Relaxed structures from a DFT study of pyrrole adsorbed on α-cristobalite SiO2(101) with 4.9 single silanols per nm²

They can include metastable forms and reference structures, such as a clean host or a free molecule. Learned potentials proposed many of the starting structures, and made any amorphous part.

A slab (C4H21NO64Si32), relaxed in r2SCAN+rVV10 with the first 40 atoms held:
122
Lattice="12.8567 0 0 -2.0524 12.6918 0 0 0 29" pbc="T T F"
H 7.08 2.814 5
H 3.353 5.987 5
H -0.375 9.16 5
H 8.755 12.333 5
H 1.73 0.184 5.474
H 10.859 3.357 5.474
H 7.132 6.53 5.474
H 3.405 9.703 5.474
O 5.86 1.102 6.332
O 2.133 4.275 6.332
O 11.262 7.448 6.332
O 7.535 10.621 6.332
Si 6.589 2.542 6.355
Si 2.862 5.715 6.355
Si -0.866 8.888 6.355
Si 8.264 12.061 6.355
Si 2.254 0.294 6.843
O 9.267 0.518 6.773
Si 11.383 3.467 6.843
O 5.539 3.691 6.773
Si 7.656 6.64 6.843
O 1.812 6.864 6.773
Si 3.929 9.813 6.843
O 10.941 10.037 6.773
O 0 2.816 6.898
O 9.129 5.989 6.898
O 5.402 9.162 6.898
O 1.675 12.335 6.898
Si 5.232 0.017 7.345
O 2.383 1.84 7.29
Si 1.505 3.19 7.345
O 11.512 5.013 7.29
Si 10.634 6.363 7.345
O 7.785 8.186 7.29
Si 6.907 9.536 7.345
O 4.058 11.358 7.29
O 7.806 2.577 7.414
O 4.078 5.75 7.414
O 0.351 8.923 7.414
O 9.48 12.096 7.414
Si 9.105 1.717 7.851
O 10.405 2.675 7.864
Si 5.378 4.893 7.852
O 6.681 5.847 7.865
Si 1.648 8.064 7.852
O 2.954 9.016 7.865
Si 10.782 11.24 7.851
O -0.774 12.196 7.862
O 5.262 0.662 8.822
O 1.536 3.839 8.82
O 10.62 6.995 8.832
O 6.934 10.167 8.827
O 8.915 1.123 9.342
O 1.428 7.494 9.347
O 5.192 4.326 9.355
O 10.61 10.673 9.352
O 0.044 2.19 10.209
O 1.788 11.666 10.235
Si 4.599 0.405 10.265
Si 0.848 3.595 10.252
O 9.174 5.391 10.331
Si 9.976 6.801 10.298
O 5.478 8.526 10.272
Si 6.272 9.938 10.275
O 3.564 1.6 10.598
O -0.159 4.809 10.584
O 8.989 8.028 10.644
O 5.251 11.153 10.583
Si 9.392 1.347 10.874
Si 5.648 4.532 10.895
Si 1.929 7.681 10.876
Si -1.761 10.909 10.881
O 10.866 0.744 11.126
O 3.398 7.044 11.059
O -0.295 10.29 11.136
O 9.503 2.921 11.209
O 7.114 3.915 11.167
O -1.637 12.481 11.234
O 5.758 6.091 11.3
O 2.064 9.242 11.27
O 5.755 0.441 11.397
Si 12.408 1.146 11.354
O 2.002 3.586 11.387
Si 8.665 4.285 11.4
O 11.169 6.808 11.389
Si 4.924 7.475 11.374
O 7.425 9.978 11.404
Si 1.257 10.636 11.378
Si 3.325 2.725 11.739
Si -0.389 5.918 11.745
Si 5.025 12.262 11.743
O 8.343 0.574 11.835
O 4.589 3.733 11.829
O 0.897 6.897 11.846
Si 8.773 9.161 11.793
O 10.039 10.162 11.838
O -0.232 1.846 12.812
O 5.131 8.232 12.798
O 1.495 11.326 12.836
O 8.861 4.844 12.92
O -0.75 5.174 13.147
H 0.663 1.783 13.174
O 2.993 2.013 13.165
H 9.77 5.032 13.195
H 2.403 11.287 13.169
O 4.684 11.52 13.152
H 3.355 1.133 13.318
H -0.429 4.273 13.268
O 8.619 8.517 13.265
H 5.068 10.646 13.291
H 7.735 8.251 13.543
H 4.957 7.729 13.616
H 5.072 4.74 14.055
H 7.474 5.454 14.165
C 5.412 5.592 14.62
N 6.734 5.92 14.679
C 4.712 6.516 15.374
H 3.648 6.51 15.548
C 6.904 7.032 15.459
H 7.886 7.432 15.648
C 5.663 7.428 15.908
H 5.464 8.264 16.558

A slab (C4H21NO64Si32), relaxed in r2SCAN+rVV10 with the first 40 atoms held:
122
Lattice="12.8567 0 0 -2.0524 12.6918 0 0 0 29" pbc="T T F"
H 7.08 2.814 5
H 3.353 5.987 5
H -0.375 9.16 5
H 8.755 12.333 5
H 1.73 0.184 5.474
H 10.859 3.357 5.474
H 7.132 6.53 5.474
H 3.405 9.703 5.474
O 5.86 1.102 6.332
O 2.133 4.275 6.332
O 11.262 7.448 6.332
O 7.535 10.621 6.332
Si 6.589 2.542 6.355
Si 2.862 5.715 6.355
Si -0.866 8.888 6.355
Si 8.264 12.061 6.355
Si 2.254 0.294 6.843
O 9.267 0.518 6.773
Si 11.383 3.467 6.843
O 5.539 3.691 6.773
Si 7.656 6.64 6.843
O 1.812 6.864 6.773
Si 3.929 9.813 6.843
O 10.941 10.037 6.773
O 0 2.816 6.898
O 9.129 5.989 6.898
O 5.402 9.162 6.898
O 1.675 12.335 6.898
Si 5.232 0.017 7.345
O 2.383 1.84 7.29
Si 1.505 3.19 7.345
O 11.512 5.013 7.29
Si 10.634 6.363 7.345
O 7.785 8.186 7.29
Si 6.907 9.536 7.345
O 4.058 11.358 7.29
O 7.806 2.577 7.414
O 4.078 5.75 7.414
O 0.351 8.923 7.414
O 9.48 12.096 7.414
Si 10.776 11.238 7.846
Si 9.108 1.72 7.852
O 10.408 2.677 7.862
Si 5.377 4.891 7.855
O 6.68 5.847 7.863
Si 1.648 8.066 7.855
O 2.954 9.017 7.865
O -0.774 12.189 7.866
O 5.268 0.635 8.833
O 1.538 3.83 8.824
O 10.671 7.008 8.821
O 6.914 10.161 8.834
O 10.537 10.662 9.336
O 8.941 1.155 9.355
O 5.187 4.321 9.356
O 1.433 7.512 9.358
O 0.121 2.127 10.231
O 9.201 5.334 10.205
Si 4.618 0.379 10.284
Si 0.882 3.557 10.266
Si 9.994 6.743 10.253
O 5.473 8.511 10.284
Si 6.26 9.927 10.29
O 1.774 11.657 10.264
O 3.595 1.591 10.601
O -0.16 4.742 10.609
O 8.977 7.947 10.595
O 5.263 11.144 10.641
Si 9.421 1.375 10.888
Si 5.662 4.522 10.893
Si 1.914 7.688 10.896
Si 11.062 10.844 10.852
O -0.33 10.197 11.006
O 10.892 0.762 11.143
O 7.142 3.922 11.124
O 3.385 7.063 11.092
O 9.537 2.943 11.263
O 5.764 6.085 11.284
O 2.023 9.24 11.336
O -1.657 12.398 11.265
O 5.772 0.401 11.413
Si 12.447 1.102 11.376
O 2.041 3.58 11.394
Si 8.685 4.309 11.359
O 11.15 6.745 11.386
Si 4.917 7.457 11.391
O 7.438 9.922 11.402
Si 1.188 10.624 11.37
Si 3.361 2.71 11.749
Si -0.391 5.872 11.745
Si 8.757 9.062 11.747
O 8.369 0.611 11.836
O 4.625 3.715 11.84
O 0.877 6.869 11.835
O 10.025 10.072 11.834
Si 5.07 12.278 11.793
O -0.158 1.776 12.84
O 8.902 5.031 12.808
O 1.353 11.417 12.777
O 5.024 8.112 12.873
H 0.763 1.767 13.141
O 3.008 1.97 13.158
H 9.796 4.968 13.172
O -0.752 5.17 13.169
H 8.689 7.401 13.249
H 5.903 8.284 13.227
O 8.516 8.348 13.188
H 3.369 1.082 13.277
O 4.975 11.623 13.267
H -0.367 4.307 13.354
H -1.13 8.306 13.363
H 4.36 10.895 13.389
H 1.12 10.96 13.605
C -0.661 8.967 14.071
H 10.648 10.383 14.165
N -1.3 10.099 14.492
H 1.308 8.149 14.563
C 0.568 8.923 14.688
C -0.509 10.79 15.364
C 0.668 10.082 15.508
H -0.842 11.71 15.812
H 1.491 10.354 16.15

A slab (C4H21NO64Si32), relaxed in r2SCAN+rVV10 with the first 40 atoms held:
122
Lattice="12.8567 0 0 -2.0524 12.6918 0 0 0 29" pbc="T T F"
H 7.08 2.814 5
H 3.353 5.987 5
H -0.375 9.16 5
H 8.755 12.333 5
H 1.73 0.184 5.474
H 10.859 3.357 5.474
H 7.132 6.53 5.474
H 3.405 9.703 5.474
O 5.86 1.102 6.332
O 2.133 4.275 6.332
O 11.262 7.448 6.332
O 7.535 10.621 6.332
Si 6.589 2.542 6.355
Si 2.862 5.715 6.355
Si -0.866 8.888 6.355
Si 8.264 12.061 6.355
Si 2.254 0.294 6.843
O 9.267 0.518 6.773
Si 11.383 3.467 6.843
O 5.539 3.691 6.773
Si 7.656 6.64 6.843
O 1.812 6.864 6.773
Si 3.929 9.813 6.843
O 10.941 10.037 6.773
O 0 2.816 6.898
O 9.129 5.989 6.898
O 5.402 9.162 6.898
O 1.675 12.335 6.898
Si 5.232 0.017 7.345
O 2.383 1.84 7.29
Si 1.505 3.19 7.345
O 11.512 5.013 7.29
Si 10.634 6.363 7.345
O 7.785 8.186 7.29
Si 6.907 9.536 7.345
O 4.058 11.358 7.29
O 7.806 2.577 7.414
O 4.078 5.75 7.414
O 0.351 8.923 7.414
O 9.48 12.096 7.414
Si 1.652 8.067 7.844
Si 9.104 1.718 7.856
O 10.408 2.673 7.865
Si 5.375 4.893 7.853
O 6.681 5.844 7.864
O 2.955 9.02 7.864
Si 10.78 11.237 7.855
O -0.775 12.193 7.863
O 5.261 0.666 8.821
O 1.513 3.824 8.829
O 10.666 6.977 8.837
O 6.937 10.165 8.828
O 1.455 7.491 9.336
O 8.901 1.154 9.356
O 5.151 4.339 9.353
O 10.602 10.657 9.353
O 1.776 11.667 10.215
Si 4.598 0.398 10.261
O 0.086 2.158 10.272
Si 0.86 3.579 10.282
O 9.186 5.339 10.277
Si 10.002 6.738 10.284
O 5.54 8.474 10.276
Si 6.292 9.908 10.277
O 3.563 1.584 10.616
O -0.157 4.785 10.63
O 9.007 7.966 10.607
O 5.253 11.098 10.605
Si 9.384 1.338 10.894
Si 5.657 4.502 10.883
Si 1.968 7.699 10.855
Si 11.095 10.861 10.886
O 7.125 3.863 11.044
O 10.859 0.722 11.098
O 3.426 7.044 11.061
O -0.284 10.256 11.116
O 2.11 9.26 11.242
O 9.489 2.896 11.308
O 5.784 6.053 11.329
O -1.664 12.425 11.264
O 5.759 0.408 11.388
Si 12.397 1.104 11.386
O 2.039 3.602 11.391
Si 8.651 4.272 11.382
O 11.151 6.723 11.424
Si 4.958 7.442 11.383
O 7.46 9.947 11.396
Si 1.263 10.63 11.357
Si 5.022 12.227 11.746
O 8.345 0.528 11.837
Si 3.344 2.719 11.75
O 4.627 3.697 11.836
Si -0.34 5.929 11.765
O 0.906 6.952 11.81
Si 8.783 9.084 11.76
O 10.065 10.061 11.844
O 5.171 8.207 12.807
O 1.489 11.312 12.822
O 12.543 1.754 12.866
O 8.872 4.87 12.875
H 8.721 5.807 13.039
H 2.4 11.29 13.149
H 0.581 1.858 13.211
O 3.005 2.026 13.185
O 8.536 8.328 13.181
O 4.67 11.487 13.157
H 3.326 1.13 13.333
O -0.361 5.293 13.261
H 5.005 10.588 13.259
H 11.831 4.629 13.465
H 7.622 8.35 13.483
H 4.724 7.828 13.592
H 1.58 5.591 14.011
N 2.382 6.04 14.433
H 3.749 4.405 14.493
C 3.576 5.444 14.718
H 1.543 7.981 14.68
C 2.403 7.347 14.82
C 4.386 6.388 15.31
C 3.641 7.6 15.377
H 5.388 6.222 15.673
H 3.954 8.534 15.819

A slab (C4H21NO64Si32), relaxed in r2SCAN+rVV10 with the first 40 atoms held:
122
Lattice="12.8567 0 0 -2.0524 12.6918 0 0 0 29" pbc="T T F"
H 7.08 2.814 5
H 3.353 5.987 5
H -0.375 9.16 5
H 8.755 12.333 5
H 1.73 0.184 5.474
H 10.859 3.357 5.474
H 7.132 6.53 5.474
H 3.405 9.703 5.474
O 5.86 1.102 6.332
O 2.133 4.275 6.332
O 11.262 7.448 6.332
O 7.535 10.621 6.332
Si 6.589 2.542 6.355
Si 2.862 5.715 6.355
Si -0.866 8.888 6.355
Si 8.264 12.061 6.355
Si 2.254 0.294 6.843
O 9.267 0.518 6.773
Si 11.383 3.467 6.843
O 5.539 3.691 6.773
Si 7.656 6.64 6.843
O 1.812 6.864 6.773
Si 3.929 9.813 6.843
O 10.941 10.037 6.773
O 0 2.816 6.898
O 9.129 5.989 6.898
O 5.402 9.162 6.898
O 1.675 12.335 6.898
Si 5.232 0.017 7.345
O 2.383 1.84 7.29
Si 1.505 3.19 7.345
O 11.512 5.013 7.29
Si 10.634 6.363 7.345
O 7.785 8.186 7.29
Si 6.907 9.536 7.345
O 4.058 11.358 7.29
O 7.806 2.577 7.414
O 4.078 5.75 7.414
O 0.351 8.923 7.414
O 9.48 12.096 7.414
Si 10.781 11.24 7.843
Si 9.106 1.718 7.855
O 10.407 2.675 7.863
Si 5.376 4.892 7.856
O 6.68 5.846 7.864
Si 1.648 8.066 7.853
O 2.954 9.017 7.864
O -0.773 12.194 7.864
O 5.263 0.648 8.827
O 1.533 3.839 8.821
O 10.639 7 8.828
O 6.938 10.149 8.837
O 10.588 10.66 9.334
O 8.93 1.139 9.354
O 5.176 4.328 9.357
O 1.421 7.514 9.354
O 0.082 2.167 10.221
Si 4.611 0.397 10.274
Si 0.866 3.583 10.262
O 9.203 5.342 10.271
Si 9.983 6.76 10.28
O 5.444 8.524 10.279
Si 6.268 9.918 10.283
O 1.797 11.659 10.271
O 3.576 1.594 10.596
O -0.159 4.779 10.61
O 8.97 7.969 10.629
O 5.279 11.154 10.599
Si 9.415 1.35 10.888
Si 5.652 4.52 10.896
Si 1.924 7.684 10.883
Si 11.093 10.882 10.853
O 10.891 0.744 11.13
O 7.126 3.905 11.111
O 3.389 7.041 11.051
O -0.308 10.225 11.077
O -1.619 12.446 11.223
O 9.514 2.917 11.258
O 5.756 6.08 11.304
O 2.055 9.238 11.32
O 5.776 0.433 11.395
Si 12.439 1.121 11.359
O 2.024 3.585 11.391
Si 8.667 4.287 11.387
O 11.16 6.783 11.39
Si 4.915 7.454 11.385
O 7.413 9.899 11.427
Si 1.227 10.625 11.382
Si 3.342 2.715 11.744
O 8.38 0.556 11.845
O 4.61 3.712 11.838
Si -0.388 5.907 11.751
O 0.889 6.893 11.842
Si 8.784 9.113 11.764
O 10.021 10.148 11.807
Si 5.05 12.266 11.757
O -0.182 1.788 12.829
O 1.451 11.39 12.805
O 8.825 4.937 12.866
O 5.134 8.051 12.877
H 5.005 8.991 13.039
H 0.732 1.767 13.148
H 3.328 1.067 13.249
O 2.995 1.968 13.152
H 9.723 5.033 13.206
O -0.731 5.208 13.181
O 4.804 11.503 13.175
H -0.385 4.324 13.343
O 8.772 8.483 13.262
H 8.141 7.785 13.462
H 3.888 11.521 13.473
H 1.011 11.015 13.595
H 10.628 8.951 14.058
H -0.092 7.701 14.487
N -1.41 9.377 14.473
C -0.229 8.742 14.726
H 10.674 11.342 14.754
C -1.341 10.679 14.871
C 0.622 9.656 15.311
C -0.085 10.889 15.406
H 1.624 9.454 15.654
H 0.267 11.809 15.845
